Relaxed point defects in Mg3ZnTe4 (P-43m)

Each is one defect in a periodic cell, named by the atoms that it adds and removes. Nearby atoms may have rearranged, and its site needn't be the most stable one. Unless it was free, the lattice is the bulk crystal's, which may come from another functional.

One Zn vacancy (Mg24Te32Zn7, net moment 2 μB), relaxed in r2SCAN+rVV10:
63
Lattice="12.7042 0 0 0 12.7042 0 12.7042 12.7042 12.7042" pbc="T T T"
Zn 6.352 0 0
Mg 3.146 3.146 0.015
Zn 0 6.352 0
Zn 6.352 6.352 0
Mg 9.558 9.558 0.015
Te 1.489 1.489 1.489
Te 7.893 1.537 1.537
Te 4.811 4.811 1.536
Te 11.167 4.811 1.537
Te 1.537 7.893 1.537
Te 7.893 7.893 1.536
Te 4.811 11.167 1.537
Te 11.216 11.216 1.489
Mg 12.719 3.146 3.146
Mg 12.689 9.558 3.146
Mg 3.146 12.719 3.146
Mg 9.558 12.689 3.146
Mg 6.354 3.171 3.171
Mg 3.171 6.354 3.171
Mg 9.533 6.35 3.171
Mg 6.35 9.533 3.171
Te 7.889 4.815 4.815
Te 14.24 4.811 4.811
Te 4.815 7.889 4.815
Te 11.168 7.893 4.811
Te 7.893 11.168 4.811
Te 14.241 11.167 4.811
Te 4.811 14.24 4.811
Te 11.167 14.241 4.811
Zn 6.352 6.352 6.352
Zn 12.704 6.352 6.352
Mg 9.533 9.533 6.354
Mg 15.875 9.533 6.35
Zn 6.352 12.704 6.352
Zn 12.704 12.704 6.352
Mg 9.533 15.875 6.35
Mg 15.875 15.875 6.354
Te 7.889 7.889 7.889
Te 14.24 7.893 7.893
Te 11.167 11.167 7.893
Te 17.515 11.168 7.893
Te 7.893 14.24 7.893
Te 14.241 14.241 7.893
Te 11.168 17.515 7.893
Te 17.519 17.519 7.889
Mg 19.058 9.533 9.533
Mg 19.054 15.875 9.533
Mg 9.533 19.058 9.533
Mg 15.875 19.054 9.533
Mg 12.719 9.558 9.558
Mg 9.558 12.719 9.558
Mg 15.85 12.689 9.558
Mg 12.689 15.85 9.558
Te 14.193 11.216 11.216
Te 20.597 11.167 11.167
Te 11.216 14.193 11.216
Te 17.516 14.241 11.167
Te 14.241 17.516 11.167
Te 20.597 17.515 11.168
Te 11.167 20.597 11.167
Te 17.515 20.597 11.168
Mg 22.262 15.85 12.689
Mg 15.85 22.262 12.689
